Relaxed structures: amorphous Ca68Zr20La7Mg5

A learned potential made each cell by melting and quenching, and DFT then relaxed it at 0 K.

A cell of the glass, with its volume free (Ca67La6Mg5Zr20), relaxed in r2SCAN:
98
Lattice="15.4853 0 0 0 15.4853 0 0 0 15.4853" pbc="T T T"
Ca 3.485 5.985 0.078
Ca 4.664 13.897 0.062
Ca 14.972 6.439 0.196
Ca 9.865 10.458 0.278
Ca 10.249 14.476 0.3
Ca 10.921 6.79 0.605
Ca 7.336 4.339 1.24
Ca 13.145 12.429 1.161
Ca 3.958 2.006 1.356
Zr 1.376 9.229 1.398
La 1.204 14.991 1.372
Ca 13.339 0.46 2.066
Ca 6.914 11.992 2.34
Ca 7.201 8.141 2.42
Zr 3.371 11.275 2.524
Ca 13.052 4.536 2.788
Mg 3.941 8.167 2.781
La 13.995 9.225 2.93
Zr 0.579 11.917 2.931
Ca 10.049 2.128 3.091
Zr 3.159 14.123 3.104
Ca 6.7 0.022 3.247
Ca 1.035 6.229 3.383
Ca 0.53 2.534 3.739
Ca 4.416 4.944 3.699
Ca 10.269 13.862 3.823
Ca 10.302 10.141 3.911
Ca 9.578 5.84 3.965
Zr 1.596 9.497 4.329
Mg 13.587 13.041 4.291
Mg 0.587 14.849 4.725
Ca 3.527 1.23 5.207
Ca 5.48 9.966 5.242
Ca 6.969 3.066 5.271
Mg 4.957 13.434 5.38
Zr 2.113 12.273 5.467
Ca 12.878 0.501 5.59
Mg 6.647 6.604 5.637
Ca 12.22 7.595 5.709
Zr 14.845 10.789 5.952
Zr 3.645 7.189 6.082
Ca 12.992 4.068 6.42
Ca 8.049 12.508 6.465
Ca 0.112 7.488 6.626
Ca 1.948 4.294 6.757
Ca 9.574 0.775 7.036
La 11.723 12.114 7.001
Ca 8.772 8.666 7.111
Zr 2.827 9.606 7.291
Zr 14.885 13.471 7.261
Zr 2.333 14.343 7.33
Ca 9.336 4.797 7.351
Ca 5.876 0.179 7.773
Ca 0.014 1.436 7.821
Ca 5.316 4.844 8.211
Zr 13.302 9.44 8.272
Zr 5.223 8.326 8.425
Zr 1.024 11.456 8.57
Ca 4.759 12.143 8.585
Zr 2.646 6.988 8.925
La 11.816 6.929 9.282
La 14.743 5.547 9.409
La 12.584 14.882 9.37
Ca 3.164 1.988 9.758
Zr 0.355 8.651 9.849
Ca 10.374 10.435 9.81
Zr 13.668 11.869 9.755
Ca 11.545 3.173 9.875
Ca 8.786 13.761 9.924
Ca 7.772 2.493 10.081
Ca 8.024 6.573 10.32
Zr 3.017 9.713 10.282
Ca 0.839 14.271 10.459
Ca 6.762 10.122 11.145
Zr 13.323 9.161 11.259
Zr 0.284 11.08 11.618
Ca 14.559 2.242 11.654
Ca 4.631 7.019 11.708
Ca 5.786 15.286 11.687
Ca 1.696 4.811 12.12
Ca 3.626 12.369 12.207
Ca 10.386 0.551 12.374
Ca 11.694 12.226 12.628
Ca 13.117 5.775 12.68
Ca 10.335 8.412 12.701
Ca 5.356 3.586 13.033
Ca 9.309 4.406 13.044
Ca 1.364 8.388 13.089
Ca 2.488 0.738 13.401
Ca 7.736 12.656 13.614
Ca 14.157 14.722 13.74
Ca 7.255 7.32 14.287
Ca 13.693 9.629 14.575
Ca 7.475 1.097 14.893
Ca 4.584 9.844 15.031
Ca 1.261 11.933 14.996
Ca 11.882 2.799 15.056
Ca 0.243 2.953 15.425

A cell of the glass, with its volume free (Ca69La8Mg5Zr20), relaxed in r2SCAN:
102
Lattice="15.6865 0 0 0 15.6865 0 0 0 15.6865" pbc="T T T"
Mg 14.608 3.551 0.007
Ca 5.26 4.35 0.237
Ca 7.299 13.64 0.15
Ca 12.835 12.635 0.251
Ca 2.094 2.912 0.765
Ca 7.868 8.724 0.815
Mg 11.839 9.543 0.759
Ca 0.324 10.62 0.826
La 13.933 6.991 1.049
Ca 3.732 9.171 1.39
Ca 1.174 15.012 1.394
Ca 8.691 4.965 1.524
Ca 7.534 1.499 1.596
Ca 9.81 11.701 2.295
Ca 10.894 15.652 2.259
La 12.445 3.699 2.523
Zr 3.18 5.885 2.624
Zr 15.581 4.84 2.68
Zr 15.06 1.896 2.84
Zr 5.801 6.623 2.795
Ca 5.719 11.759 2.834
Zr 0.941 7.742 3.079
Ca 4.328 0.092 3.218
Ca 10.809 7.509 3.18
Ca 14.096 13.928 3.389
Zr 5.321 3.634 3.455
Ca 13.698 10.171 3.609
Zr 2.065 3.33 3.982
Ca 1.949 12.028 4.045
Mg 9.471 2.56 4.122
Ca 7.875 14.457 4.179
Zr 14.368 6.792 4.564
Ca 7.749 9.134 4.624
La 7.802 5.489 4.921
Ca 3.797 8.678 5.023
Zr 14.818 3.788 5.306
Ca 1.02 0.198 5.446
Zr 6.744 1.695 5.371
Ca 12.614 0.929 5.511
Zr 4.327 5.405 5.495
Zr 1.35 5.844 5.593
Ca 11.046 12.648 5.66
Ca 11.585 4.925 5.798
Zr 3.886 2.294 6.121
Ca 11.987 8.755 6.619
Ca 0.29 9.242 6.585
Ca 5.564 11.818 6.61
Zr 5.156 15.229 6.602
Ca 14.488 12.79 6.985
Zr 1.184 3.097 7.117
Zr 6.484 4.046 7.126
Ca 9.464 2.407 7.538
Ca 2.441 13.266 7.707
La 14.67 6.006 7.846
Ca 6.027 7.618 7.797
Ca 8.208 14.418 7.764
Ca 8.8 10.48 7.89
Ca 9.448 6.485 8.256
Ca 2.699 6.552 8.529
Zr 3.131 0.771 8.553
Zr 6.059 1.562 8.611
Ca 13.268 2.847 8.722
Zr 3.945 3.727 8.758
Ca 11.818 14.844 8.931
Ca 3.001 10.065 9.083
Zr 5.296 14.419 9.416
Ca 11.943 11.037 9.555
Ca 15.642 15.375 9.9
Ca 6.017 11.225 10.26
Ca 0.868 3.556 10.365
Ca 6.72 4.555 10.422
Ca 15.53 11.297 10.396
Ca 12.467 7.528 10.505
Ca 8.903 0.816 10.86
Ca 8.997 12.839 11.142
Ca 10.413 4.376 11.251
Ca 0.634 7.484 11.27
Ca 8.823 8.695 11.262
La 4.078 1.402 11.42
Ca 4.868 7.766 11.463
La 3.261 13.419 11.523
Ca 12.789 1.364 12.09
Ca 12.74 13.362 12.258
Mg 6.352 14.387 12.561
La 3.569 4.492 12.685
Ca 14.035 4.972 12.837
Ca 2.469 9.993 13.224
Ca 0.835 1.411 13.398
Ca 13.852 9.593 13.51
Ca 7.3 2.365 13.566
Ca 7.607 6.15 13.649
La 6.22 10.658 13.797
Ca 0.31 13.343 13.767
Ca 10.027 10.929 14.053
Ca 10.043 15.105 14.2
Ca 11.061 6.998 14.374
Ca 10.911 3.133 14.83
Mg 4.769 7.341 14.764
Ca 4.405 0.499 14.941
Ca 1.424 6.583 15.182
Ca 13.655 0.463 15.619
Ca 3.615 12.708 15.556

A cell of the glass, with its volume free (Ca67La6Mg5Zr20), relaxed in r2SCAN:
98
Lattice="15.4619 0 0 0 15.4619 0 0 0 15.4619" pbc="T T T"
Ca 6.729 12.75 0.164
Ca 10.747 3.401 0.406
Ca 6.326 2.569 0.468
Ca 4.146 5.944 0.514
Ca 13.411 6.196 0.506
Ca 8.98 0.079 0.841
Ca 14.809 12.257 1.047
Ca 2.948 13.35 1.063
Ca 7.676 5.78 1.338
Ca 14.621 2.831 1.575
Ca 2.895 2.335 1.658
Ca 8.095 9.646 1.834
Ca 10.92 12.558 1.909
Ca 1.151 6.178 2.641
Ca 10.836 7.162 2.743
Ca 2.006 9.864 2.851
Ca 12.045 0.502 3.105
Ca 5.615 15.212 3.114
Ca 0.408 15.416 3.212
Ca 13.806 9.117 3.306
Zr 5.114 11.551 3.349
Ca 5.089 8.029 3.43
Ca 8.676 2.827 3.714
Zr 7.794 12.655 3.68
Ca 4.825 4.142 4.136
Ca 12.443 4.103 4.13
Ca 13.694 12.745 4.634
Zr 9.487 14.621 4.559
Ca 2.223 12.781 4.859
Ca 8.254 6.998 4.968
Ca 0.748 3.351 5.079
La 10.51 10.786 5.059
Zr 7.145 10.362 5.307
Mg 14.666 6.406 5.387
Mg 13.623 1.025 5.78
Zr 4.157 10.285 5.917
Ca 2.649 6.907 6.015
Zr 5.605 12.869 6.014
Ca 3.246 0.453 6.434
Ca 6.999 0.637 6.449
Zr 10.309 1.469 6.355
Mg 10.239 4.706 6.474
Ca 0.37 9.817 6.509
La 11.845 7.574 6.721
Zr 8.607 12.824 6.842
Zr 11.438 14.209 6.839
Ca 7.018 4.276 7.089
Mg 5.917 7.726 7.108
Zr 13.129 4.023 7.411
Zr 9.119 9.887 7.93
Ca 15.089 13.689 7.958
Ca 3.243 3.83 8.052
Zr 6.205 10.567 8.138
Ca 12.481 10.85 8.156
Ca 0.117 1.8 8.325
Zr 8.758 7.037 8.256
Zr 12.21 1.17 8.453
La 3.25 12.317 8.525
Ca 15.282 6.401 8.749
Zr 9.351 15.373 8.881
Mg 6.18 14.017 8.999
Ca 3.532 8.79 9.188
Zr 11.653 5.968 9.31
La 9.638 3.145 9.354
Ca 6.19 1.916 9.938
Ca 5.564 5.81 9.982
La 8.76 12.119 10.058
Zr 13.102 3.517 10.226
Ca 11.909 13.625 10.225
Zr 7.351 8.788 10.288
Ca 0.169 10.033 10.366
Ca 2.983 0.169 10.456
Zr 8.77 6.07 10.847
Ca 10.836 8.949 10.936
Ca 1.107 3.739 11.173
Ca 14.687 0.033 11.401
Ca 5.322 11.527 11.685
Zr 11.054 4.684 11.913
Ca 11.033 1.133 12.045
Ca 7.706 15.023 12.146
Ca 13.803 6.823 12.207
Ca 2.651 7.336 12.31
Ca 4.331 3.535 12.92
Ca 13.563 11.702 12.859
Ca 1.828 12.517 12.883
La 8.238 3.484 12.982
Ca 6.419 6.969 13.281
Ca 13.614 3.195 13.528
Ca 8.3 10.047 13.469
Ca 10.305 12.984 13.663
Ca 4.665 15.332 13.887
Ca 10.056 6.807 14.127
Ca 1.173 0.833 14.341
Ca 1.127 4.875 14.603
Ca 0.432 8.97 14.866
Ca 13.032 15.143 15.045
Ca 4.398 9.799 15.234
Ca 11.91 9.689 15.401

A cell of the glass, with its volume free (Ca69La8Mg5Zr20), relaxed in r2SCAN:
102
Lattice="15.6636 0 0 0 15.6636 0 0 0 15.6636" pbc="T T T"
Mg 13.395 5.082 0.091
Ca 6.323 9.634 0.181
Ca 2.101 3.114 0.522
Ca 5.846 3.101 0.657
Zr 0.479 11.833 0.79
Ca 0.665 6.488 0.878
Zr 13.057 11.522 0.983
Ca 10.393 3.254 1.051
Ca 4.386 15.46 1.198
Ca 7.592 6.225 1.613
Ca 0.768 15.555 1.908
Ca 8.161 0.306 2.075
Ca 2.863 9.388 2.055
Ca 12.243 15.461 2.07
Ca 9.983 12.787 2.355
Ca 9.54 9.1 2.5
Ca 13.067 7.579 2.56
Zr 15.275 10.101 2.731
Ca 6.16 12.476 2.682
Ca 14.243 3.451 2.924
Zr 14.475 13.026 2.919
Ca 4.302 5.724 3.218
Ca 2.261 12.834 3.668
Ca 10.526 5.422 3.872
Ca 2.541 2.557 4.129
Ca 5.667 9.124 4.168
Ca 12.337 10.837 4.333
Ca 7.246 3.358 4.365
Ca 0.834 6.27 4.46
Ca 5.356 0.149 4.796
Ca 10.77 1.773 4.826
Ca 14.704 0.348 5.031
Mg 8.252 14.12 5.031
Ca 8.697 10.772 5.674
Ca 2.294 9.875 5.828
Ca 7.577 6.8 5.917
Ca 14.632 8.772 6.061
Ca 11.481 13.967 6.145
Ca 5.155 12.524 6.349
Ca 13.389 4.937 6.446
Ca 11.087 7.877 6.521
Ca 15.16 12.574 6.552
La 3.678 6.521 6.822
Ca 2.231 15.252 6.771
Ca 0.845 3.248 7.441
Ca 8.143 0.711 7.536
Ca 4.729 3.018 7.473
Ca 9.696 4.257 7.63
Ca 13.028 1.441 8.006
Zr 0.544 6.574 8.256
Ca 5.574 9.564 8.26
Ca 8.398 12.779 8.52
Ca 12.198 10.886 8.73
Zr 2.266 12.159 8.758
Zr 2.509 8.689 8.966
Zr 15.655 9.855 9.108
Ca 8.969 9.189 9.294
Ca 4.845 14.92 9.265
Zr 15.656 14.959 9.337
Ca 6.46 6.032 9.533
La 13.469 7.496 9.515
Zr 2.841 5.615 9.736
Mg 12.642 4.281 9.813
Zr 15.177 12.376 10.071
Ca 12.016 14.198 10.162
Ca 2.232 1.72 10.464
Ca 10.275 1.896 10.503
Zr 0.035 4.728 10.456
Ca 6.637 2.556 10.656
Ca 10.076 6.107 10.89
Zr 0.879 7.558 11.301
Zr 2.004 10.661 11.267
Ca 5.374 11.821 11.274
Ca 14.25 1.792 11.448
Zr 1.943 13.717 11.411
Ca 8.129 14.69 11.399
Zr 14.326 9.967 11.724
Mg 9.96 11.845 11.707
Ca 4.476 7.97 11.754
Mg 11.353 9.169 12.006
Zr 14.57 14.284 12.252
Ca 3.876 4.062 12.637
La 13.554 6.541 12.628
Ca 7.932 9.008 12.69
Ca 4.886 0.206 13.124
Ca 11.591 3.618 13.29
La 0.345 4.523 13.355
Ca 7.481 5.231 13.449
Zr 12.957 11.969 13.371
Zr 0.32 12.054 13.525
La 1.32 0.146 13.857
Ca 8.323 1.588 14.048
Ca 11.219 14.837 14.032
Ca 2.016 9.137 14.258
Ca 3.564 12.468 14.68
Ca 7.478 13.282 14.772
La 14.215 9.121 14.939
La 10.434 10.776 14.869
Ca 10.592 6.988 15.046
La 14.18 1.635 15.24
Ca 4.302 6.476 15.306
Zr 14.358 13.978 15.395

A cell of the glass, with its volume free (Ca67La6Mg5Zr20), relaxed in r2SCAN:
98
Lattice="15.4641 0 0 0 15.4641 0 0 0 15.4641" pbc="T T T"
Zr 0.869 13.455 0.104
Ca 7.628 10.105 0.152
La 14.642 10.425 0.207
Ca 2.795 3.885 0.377
Zr 9.106 4.208 0.621
Zr 14.643 5.112 0.576
Ca 7.619 14.29 0.557
La 11.322 9.4 0.881
Zr 11.607 6.124 1.039
Ca 3.363 11.169 1.048
Ca 3.572 15.326 0.956
Zr 12.077 3.244 1.399
Zr 11.924 0.057 1.539
Zr 13.25 12.989 1.562
Zr 9.199 1.707 1.912
Zr 15.22 15.36 2.048
Zr 8.825 6.799 2.085
Zr 15.184 2.814 2.243
Zr 14.104 7.75 2.34
Ca 10.157 12.457 2.72
Zr 0.134 12.36 2.861
La 6.743 4.145 3.026
Ca 5.232 8.044 3.187
Zr 13.326 10.35 3.223
Zr 13.547 5.183 3.338
Ca 1.557 5.811 3.28
Zr 10.123 4.422 3.397
Ca 6.141 12.104 3.373
Ca 2.76 2.215 3.62
Ca 1.391 9.381 3.59
Zr 11.386 7.541 3.686
Ca 6.213 0.366 3.856
Ca 8.781 9.533 3.949
Ca 2.81 13.757 4.108
Mg 13.082 13.922 4.342
La 9.748 15.442 4.268
Ca 12.659 1.947 4.495
Mg 8.367 6.314 5.167
Ca 0.146 0.134 5.73
La 13.739 7.806 5.723
Ca 11.808 11.318 5.993
Ca 0.319 3.972 6.135
Ca 4.715 5.253 6.138
Ca 3.773 10.788 6.134
Ca 15.438 11.531 6.205
Ca 8.228 2.704 6.26
Ca 8.27 12.405 6.269
Ca 11.442 4.916 6.699
Mg 5.274 13.737 6.679
Ca 6.691 8.795 6.761
Ca 4.115 1.418 6.907
Ca 1.655 7.702 7.216
Ca 10.278 8.34 7.319
Ca 11.276 14.778 7.353
Mg 2.301 13.781 7.603
Ca 13.36 2.029 8.277
Ca 7.836 5.651 8.565
Ca 7.825 15.08 8.667
Ca 14.35 13.653 9.082
Ca 2.532 4.533 9.274
Ca 5.979 11.383 9.343
Ca 1.335 1.233 9.383
Ca 13.728 9.441 9.425
Ca 10.189 11.408 9.438
Ca 14.292 5.432 9.496
Ca 4.561 7.725 9.463
Ca 2.085 11.09 9.614
Ca 5.858 2.849 9.808
Ca 10.114 2.653 9.981
Ca 4.435 14.578 10.05
Ca 11.02 6.623 10.557
Ca 11.041 14.536 11.215
Ca 1.329 7.654 11.339
Ca 7.814 8.345 11.263
Ca 13.846 1.319 11.791
Ca 1.119 14.3 12.227
Ca 7.431 0.512 12.362
Ca 13.657 11.939 12.403
Ca 7.907 12.294 12.36
Ca 8.072 4.526 12.517
Ca 4.315 5.434 12.464
Ca 3.575 1.671 12.686
Ca 10.832 9.736 12.687
Ca 0.531 4.121 12.837
Ca 4.776 9.453 12.918
Ca 1.53 10.819 13.204
Ca 11.978 4.427 13.369
Ca 13.782 7.605 13.517
Ca 4.519 13.306 13.601
Mg 9.497 7.069 14.273
La 10.502 1.276 14.42
Ca 10.803 12.928 14.637
Zr 13.821 14.69 14.567
Zr 0.852 1.041 14.932
Zr 13.754 2.013 15.124
Ca 6.284 2.382 15.302
Ca 2.012 7.564 15.286
Ca 6.184 6.483 15.368

A cell of the glass, with its volume free (Ca69La8Mg5Zr20), relaxed in r2SCAN:
102
Lattice="15.7441 0 0 0 15.7441 0 0 0 15.7441" pbc="T T T"
Ca 5.009 5.329 0.233
La 1.073 5.464 0.253
Ca 9.993 14.063 0.443
Ca 6.179 0.562 0.557
Ca 8.625 3.513 0.611
La 6.132 9.237 0.628
La 3.316 10.639 0.907
Ca 15.217 8.639 0.974
Ca 12.491 4.528 1.337
Ca 15.538 2.007 1.541
Ca 2.447 15.028 1.871
Ca 0.241 12.093 2.125
Ca 13.413 14.631 2.171
Ca 9.709 7.728 2.493
Ca 5.537 13.037 2.45
Ca 8.784 11.483 2.597
Ca 10.42 1.143 2.665
Ca 3.348 3.105 2.814
Ca 3.121 7.577 2.784
Ca 12.428 10.805 2.81
Ca 15.398 5.255 3.77
Ca 6.365 5.815 3.808
Ca 7.018 2.301 4.026
Ca 6.144 9.602 4.364
Ca 10.242 4.46 4.526
Ca 0.339 8.978 4.493
Ca 13.364 1.865 4.588
Ca 8.222 14.614 4.589
Ca 12.612 7.524 4.898
La 2.949 11.524 5.006
Ca 0.304 14.589 5
Ca 4.216 15.539 5.077
Mg 2.62 5.556 5.269
Ca 11.733 14.129 5.394
Ca 1.083 2.402 5.902
Ca 10.051 10.767 5.92
Ca 14.315 11.521 6.122
Zr 3.333 8.604 6.204
Zr 4.551 3.212 6.34
Ca 8.813 7.404 6.28
Ca 10.292 1.691 6.948
Zr 5.088 6.087 6.943
Ca 6.493 12.424 6.927
Zr 7.464 4.249 7.028
Ca 13.466 4.388 7.244
La 0.335 6.963 7.448
Zr 6.042 8.858 7.636
Ca 6.617 0.808 7.676
Zr 1.389 10.134 8.008
Ca 2.635 13.642 8.049
Ca 14.082 15.567 8.097
Zr 2.496 4.467 8.353
Ca 12.804 8.802 8.439
Zr 4.101 10.584 8.549
La 3.237 1.372 8.749
Ca 10.384 5.427 8.949
Zr 3.303 7.653 8.908
Ca 11.785 12.4 8.936
Zr 5.361 3.962 9.104
Zr 7.171 6.619 9.109
Ca 8.636 10.066 9.337
La 15.374 12.245 9.645
Ca 9.219 14.804 9.551
Ca 15.633 2.829 9.752
Ca 8.228 2.953 10.319
Ca 11.979 2.035 10.548
Mg 0.134 8.831 10.499
Zr 1.421 5.809 10.68
Zr 5.706 8.776 10.78
Ca 6.095 12.381 10.857
Ca 13.622 6.046 10.986
La 2.313 11.626 11.001
Zr 2.982 3.183 11.175
Zr 4.475 5.869 11.187
Ca 1.232 15.468 11.398
Ca 5.308 0.22 11.629
Ca 10.24 8.016 11.654
Zr 7.415 6.243 11.853
Zr 2.879 8.3 11.913
Ca 13.068 14.443 11.926
Ca 13.224 10.147 12.019
Ca 9.921 12.314 12.343
Mg 7.647 9.663 12.969
Ca 10.505 4.363 13.07
Ca 8.908 0.482 13.228
Ca 6.009 3.502 13.181
Zr 2.415 5.35 13.343
Mg 0.094 7.403 13.336
Ca 15.109 3.425 13.387
Mg 4.495 10.507 13.433
Zr 5.367 7.655 13.542
Ca 0.7 10.798 13.942
Ca 3.504 13.738 14.251
Ca 2.749 1.957 14.618
Ca 12.59 7.314 14.616
Ca 6.937 12.603 14.67
Ca 15.665 14.792 14.805
Ca 12.291 1.201 14.929
Ca 8.524 6.836 14.923
Zr 2.94 7.986 15.022
Ca 13.089 12.15 15.105
Ca 10.103 10.114 15.24
